Relaxed point defects in ScTiAl4 (F-43m)

Each is one defect in a periodic cell, named by the atoms that it adds and removes. Nearby atoms may have rearranged, and its site needn't be the most stable one. Unless it was free, the lattice is the bulk crystal's, which may come from another functional.

One interstitial H atom (Al32HSc8Ti8, net moment 6.5 μB), relaxed in r2SCAN with the lattice free:
49
Lattice="0.008 -7.4091 -7.4091 -7.4139 -7.4135 0.0124 -7.4139 0.0124 -7.4135" pbc="T T T"
Ti -12.965 -12.983 -12.963
Ti -9.256 -9.277 -12.97
Al -10.184 -12.029 -12.061
Al -8.333 -6.502 -12.05
Al -12.038 -10.203 -12.039
Al -6.491 -8.356 -12.05
Sc -11.116 -7.419 -11.112
Sc -7.402 -3.728 -11.125
Al -12.039 -12.059 -10.192
Al -10.192 -10.21 -10.185
Al -8.333 -8.356 -10.196
Al -6.484 -6.506 -10.199
Ti -9.258 -12.991 -9.259
Ti -12.958 -9.288 -9.257
Ti -5.551 -9.282 -9.263
Ti -9.269 -5.573 -9.267
Al -6.482 -12.062 -8.33
Al -8.328 -10.207 -8.332
Al -10.19 -8.354 -8.328
Al -2.771 -8.38 -8.31
Al -12.046 -6.499 -8.325
Al -4.625 -6.511 -8.339
Al -6.476 -4.649 -8.342
Al -8.333 -2.805 -8.34
Sc -7.402 -7.431 -7.422
Sc -11.121 -3.719 -7.413
Sc -3.702 -3.724 -7.418
Sc -7.412 -0.015 -7.422
Al -8.328 -12.064 -6.475
Al -6.483 -10.215 -6.483
Al -12.047 -8.358 -6.486
Al -4.624 -8.358 -6.483
Al -10.193 -6.508 -6.471
Al -2.778 -6.504 -6.49
Al -8.333 -4.646 -6.498
Al -6.486 -2.801 -6.494
Ti -9.254 -9.285 -5.553
Ti -5.544 -5.575 -5.568
Al -8.294 -6.492 -4.663
Al -6.486 -8.361 -4.628
Al -2.776 -4.647 -4.635
Al -4.633 -2.805 -4.638
Sc -7.412 -3.729 -3.708
Sc -3.743 -0.029 -3.723
H -9.461 -6.834 -3.102
Al -8.294 -8.395 -2.76
Al -6.477 -6.513 -2.781
Al -4.632 -4.644 -2.779
Al -2.779 -2.79 -2.788
